Relaxed surfaces of CaTm2S4 (Imma)

Miller indices refer to the conventional cell with roughly a = 7.9 Å, b = 7.9 Å, c = 11.1 Å. A slab's termination, or an adsorbate's site, needn't be the most stable one. Unless it was free, the lattice is the bulk crystal's, which may come from another functional.

A (110) slab (4 Ca, 16 S and 8 Tm atoms), relaxed in r2SCAN:
28
Lattice="7.8122 0 0 -0.1764 7.8102 0 0 0 23.8914" pbc="T T F"
S 0.164 3.799 7.214
S 3.737 0.051 7.749
Ca 5.863 2.108 7.735
S 3.689 3.918 7.807
S 0.068 0.003 7.882
Tm 1.891 1.974 7.936
Tm 1.74 5.775 7.872
Tm 7.78 0.006 10.533
S 1.943 1.829 10.519
S 1.785 5.921 10.493
Tm 3.755 7.802 10.491
S 5.828 1.894 10.577
Ca 3.827 3.91 10.551
S 5.687 5.971 10.707
S 3.807 7.809 13.184
S 7.716 0.047 13.315
Ca 1.789 5.903 13.34
Tm 5.785 1.957 13.359
S 3.846 3.907 13.399
S 7.563 3.973 13.372
Tm 5.681 5.919 13.4
S 5.779 2.057 16.009
Tm 3.7 3.859 16.02
Tm 7.709 3.924 15.955
S 5.745 5.726 16.142
S 1.799 5.765 16.084
Ca 0.117 0.088 16.157
S 1.761 2.239 16.678

A (015) slab (20 Ca, 80 S and 40 Tm atoms), relaxed in r2SCAN with the first 48 atoms held:
140
Lattice="7.8853 0 0 0 41.0524 0 0 0 25.829" pbc="T T F"
S 0 1.506 11.238
S 3.943 22.032 11.238
S 1.886 11.906 11.305
S 6 11.906 11.305
S 2.057 32.432 11.305
S 5.828 32.432 11.305
S 3.943 1.474 11.352
S 0 22 11.352
Tm 0 13.805 11.862
Ca 3.943 13.805 11.862
Ca 0 34.332 11.862
Tm 3.943 34.332 11.862
S 0 5.61 12.371
S 1.886 15.704 12.418
S 6 15.704 12.418
S 3.943 26.137 12.371
S 2.057 36.231 12.418
S 5.828 36.231 12.418
S 3.943 5.579 12.485
S 0 26.105 12.485
Tm 1.971 7.357 12.914
Tm 5.914 7.357 12.914
Tm 0 17.62 12.914
Ca 3.943 17.62 12.914
Tm 1.971 27.883 12.914
Tm 5.914 27.883 12.914
Ca 0 38.146 12.914
Tm 3.943 38.146 12.914
S 0 9.135 13.344
S 3.943 29.661 13.344
S 1.886 19.536 13.411
S 6 19.536 13.411
S 2.057 40.062 13.411
S 5.828 40.062 13.411
S 3.943 9.103 13.458
S 0 29.63 13.458
Ca 0 0.908 13.967
Tm 3.943 0.908 13.967
Tm 0 21.435 13.967
Ca 3.943 21.435 13.967
S 2.057 2.807 14.524
S 5.828 2.807 14.524
S 0 13.24 14.477
S 1.886 23.334 14.524
S 6 23.334 14.524
S 3.943 33.766 14.477
S 3.943 13.208 14.591
S 0 33.734 14.591
Ca 0 19.477 7.852
Tm 0 40.06 7.892
S 1.833 0.686 8.136
S 6.053 0.686 8.136
S 3.943 10.939 8.178
S 1.967 21.229 8.194
S 5.918 21.229 8.194
S 0 31.516 8.176
S 0 10.881 8.285
S 3.943 31.437 8.288
Tm 2.01 12.648 8.764
Tm 5.875 12.648 8.764
Tm 1.944 33.187 8.778
Tm 5.941 33.187 8.778
Ca 3.943 2.513 8.857
S 1.861 4.428 8.917
S 6.025 4.428 8.917
Tm 3.943 22.945 8.874
Ca 0 23.093 8.922
S 2.117 24.958 8.905
S 5.769 24.958 8.905
Tm 0 2.54 8.976
S 3.943 14.335 9.197
S 0 34.929 9.178
S 0 14.333 9.309
S 3.943 34.891 9.286
Ca 3.943 6.114 9.828
Ca 0 26.624 9.814
Tm 0 6.124 9.903
Tm 3.943 26.604 9.89
S 0 39.084 10.115
S 1.883 8.014 10.279
S 6.002 8.014 10.279
S 0 18.457 10.3
S 2.058 28.546 10.277
S 5.827 28.546 10.277
S 3.943 18.507 10.413
S 3.943 39.03 10.376
Ca 3.943 10.037 10.677
Tm 0 10.059 10.69
Ca 0 30.546 10.674
Tm 3.943 30.556 10.694
Tm 2.022 20.229 10.764
Tm 5.864 20.229 10.764
Tm 2.066 40.743 10.835
Tm 5.82 40.743 10.835
Tm 1.877 15.023 14.994
Tm 6.008 15.023 14.994
Tm 3.943 4.654 15.139
Tm 0 25.21 15.135
Tm 1.921 35.537 15.065
Tm 5.964 35.537 15.065
Ca 0 4.677 15.152
Ca 3.943 25.221 15.155
S 0 37.259 15.416
S 0 16.736 15.453
S 3.943 37.309 15.529
S 2.059 6.7 15.55
S 5.826 6.7 15.55
S 1.884 27.22 15.552
S 6.001 27.22 15.552
S 3.943 16.682 15.714
Tm 3.943 8.59 15.926
Tm 0 29.162 15.939
Ca 0 8.6 16.001
Ca 3.943 29.142 16.015
S 3.943 0.38 16.52
S 0 20.875 16.543
S 0 0.379 16.632
S 3.943 20.837 16.651
S 2.082 10.286 16.912
S 5.803 10.286 16.912
Tm 3.943 12.174 16.853
S 1.826 30.809 16.924
S 6.059 30.809 16.924
Ca 3.943 32.673 16.907
Ca 0 12.201 16.972
Tm 0 32.821 16.955
Tm 1.932 2.066 17.065
Tm 5.953 2.066 17.065
Tm 1.998 22.579 17.051
Tm 5.887 22.579 17.051
S 3.943 3.833 17.544
S 0 24.329 17.541
S 1.976 34.537 17.635
S 5.91 34.537 17.635
S 0 3.775 17.651
S 2.11 14.028 17.693
S 5.775 14.028 17.693
S 3.943 24.251 17.653
Tm 3.943 15.706 17.937
Ca 3.943 36.29 17.977

A (116) slab (12 Ca, 48 S and 24 Tm atoms), relaxed in r2SCAN with the first 28 atoms held:
84
Lattice="11.1722 0 0 -0.0619 17.6257 0 0 0 24.9324" pbc="T T F"
S 2.676 6.969 11.112
Tm -0.01 6.886 11.201
Tm -0.041 15.699 11.201
S 2.691 15.651 11.249
Ca 5.545 15.699 11.201
S 8.398 15.747 11.153
S 8.475 6.804 11.29
S 5.693 4.111 12.043
Tm 8.379 4.231 12.066
S 11.066 4.35 12.09
Tm 2.762 13.043 12.066
S 5.495 12.976 12.056
Ca 8.348 13.043 12.066
S 0.029 13.111 12.077
S 8.283 1.658 12.843
Tm 5.596 1.575 12.932
Ca -0.021 10.388 12.932
S 2.833 10.436 12.884
Tm 5.565 10.388 12.932
S 2.91 1.492 13.021
S 8.298 10.34 12.98
Ca 2.783 7.732 13.797
Tm 8.369 7.732 13.797
S 11.101 7.665 13.787
S 5.636 7.799 13.808
S 0.065 16.426 13.774
Tm 2.752 16.545 13.797
S 5.438 16.664 13.821
S 8.689 8.275 7.272
S 1.49 1.43 7.515
S 2.732 8.485 7.704
S 8.304 17.441 7.84
Tm 0.003 8.463 7.905
Tm 10.84 17.345 7.902
Ca 6.019 8.474 7.97
S 5.608 5.803 8.303
S 0.175 5.964 8.573
Ca 8.436 5.958 8.633
S 5.649 14.818 8.636
Tm 8.253 14.819 8.697
S 10.979 14.936 8.655
Tm 2.972 6.049 8.81
S 8.127 12.332 9.393
Ca 0.257 3.231 9.467
S 8.352 3.313 9.473
S 3.038 3.564 9.549
Tm 5.526 12.399 9.52
Tm 5.591 3.485 9.62
S 2.869 12.168 9.605
Ca 2.752 0.779 9.914
S 0.077 9.405 10.229
Tm 2.817 9.644 10.213
S 5.479 9.731 10.248
Tm 8.342 0.708 10.308
S 5.6 0.841 10.335
S 11.024 0.603 10.416
S 8.417 5.103 14.63
S 2.666 14.011 14.653
S 2.757 5.053 14.83
Ca 5.58 5.139 14.835
S 8.381 13.787 14.833
Tm 11.113 13.827 14.78
Tm 0.007 5.126 14.917
Tm 2.699 2.431 15.312
Ca 8.497 2.443 15.432
S 5.733 11.121 15.456
Tm 8.377 11.063 15.47
S 10.957 11.361 15.462
S 5.501 2.384 15.565
S 0.112 2.502 15.636
Ca 11.059 17.48 16.227
Tm 5.585 8.602 16.317
S 8.238 8.609 16.269
S 2.95 8.733 16.33
Tm 5.576 17.411 16.251
S 2.828 17.514 16.417
S 8.224 17.615 16.635
Tm 8.278 15.091 16.966
Tm 2.725 6.403 17.16
Ca 2.944 14.782 17.156
S 0.295 5.762 17.328
S 10.94 14.941 17.29
S 5.298 6.161 17.351
S 5.693 15.201 17.605

A (001) slab (4 Ca, 16 S and 8 Tm atoms), relaxed in r2SCAN with the first 14 atoms held:
28
Lattice="7.8853 0 0 0 7.9145 0 0 0 23.5823" pbc="T T F"
S 3.943 4.108 10.352
Tm 1.971 5.936 10.412
Tm 5.914 5.936 10.412
S 3.943 7.764 10.352
S 0 4.108 10.471
S 0 7.764 10.471
Tm 0 0 13.142
Ca 3.943 0 13.142
Tm 0 3.957 13.142
Ca 3.943 3.957 13.142
S 1.886 5.936 13.111
S 6 5.936 13.111
S 1.886 1.979 13.173
S 6 1.979 13.173
S 2.103 1.979 7.34
S 5.782 1.979 7.34
S 2.079 5.936 7.593
S 5.807 5.936 7.593
Ca 0 0.107 7.815
Ca 0 3.85 7.815
Tm 3.943 0.078 7.855
Tm 3.943 3.879 7.855
S 0 0.18 15.702
S 0 3.777 15.702
S 3.943 0.226 15.814
Tm 1.993 1.979 15.807
Tm 5.892 1.979 15.807
S 3.943 3.731 15.814

A (011) slab (8 Ca, 32 S and 16 Tm atoms), relaxed in r2SCAN:
56
Lattice="7.8853 0 0 0 13.4887 0 0 0 28.1178" pbc="T T F"
Ca 0 11.089 8.014
Tm 0 4.338 8.094
S 0 6.511 9.207
S 1.854 3.237 9.264
S 6.032 3.237 9.264
S 1.956 9.972 9.331
S 5.93 9.972 9.331
S 0 13.364 9.327
S 3.943 6.626 9.363
S 3.943 13.347 9.39
Tm 3.943 8.877 10.741
Ca 3.943 2.086 10.849
Tm 2.06 5.508 10.827
Tm 5.825 5.508 10.827
Tm 2.05 12.231 10.793
Tm 5.835 12.231 10.793
Tm 0 2.091 10.967
Ca 0 8.913 11.009
S 0 4.421 12.231
S 3.943 4.438 12.326
S 3.943 11.089 12.281
S 2.063 7.634 12.428
S 5.822 7.634 12.428
S 0 11.274 12.36
S 1.882 0.923 12.455
S 6.003 0.923 12.455
Tm 0 13.236 14.048
Ca 0 6.53 14.054
Tm 3.943 6.554 14.07
Ca 3.943 13.26 14.064
S 2.06 5.379 15.663
S 5.825 5.379 15.663
S 1.88 12.156 15.69
S 6.006 12.156 15.69
S 0 1.863 15.792
S 3.943 8.516 15.758
S 0 8.702 15.837
S 3.943 1.881 15.886
Ca 3.943 10.877 17.109
Tm 3.943 4.211 17.151
Tm 1.883 0.794 17.291
Tm 6.003 0.794 17.291
Ca 0 4.216 17.268
Tm 1.892 7.56 17.325
Tm 5.993 7.56 17.325
Tm 0 10.914 17.377
S 0 6.443 18.728
S 3.943 6.427 18.791
S 1.987 9.818 18.787
S 5.898 9.818 18.787
S 0 13.164 18.755
S 2.089 3.065 18.854
S 5.796 3.065 18.854
S 3.943 13.279 18.91
Tm 3.943 1.963 20.024
Ca 3.943 8.701 20.104

A (101) slab (4 Ca, 16 S and 8 Tm atoms), relaxed in r2SCAN with the first 10 atoms held:
28
Lattice="7.8122 0 0 3.8032 6.824 0 0 0 28.1034" pbc="T T F"
Ca 3.98 2.338 12.41
Tm 5.881 5.75 12.41
Ca 9.787 5.75 12.41
S 2.105 1.062 14.043
S 7.761 4.734 14.043
S 5.998 1.229 14.096
S 4.037 4.667 14.06
Tm 0.162 0.095 15.607
Tm 4.068 0.095 15.607
Tm 5.969 3.507 15.607
S 9.686 3.389 7.681
S 5.908 5.761 7.774
Tm 3.924 4.597 9.131
Tm 1.971 1.157 9.206
Tm 7.781 4.564 9.21
S 3.938 0.017 10.639
S 5.824 3.536 10.586
S 3.921 6.776 10.583
S 2.034 3.49 10.849
S 7.898 2.345 16.913
S 4.159 2.327 17.135
S 5.932 5.779 17.092
S 9.867 5.912 17.135
Tm 5.973 1.215 18.766
Ca 2.119 1.287 18.901
Ca 7.972 4.631 18.899
S 4.166 0.149 20.182
S 7.796 2.283 20.244
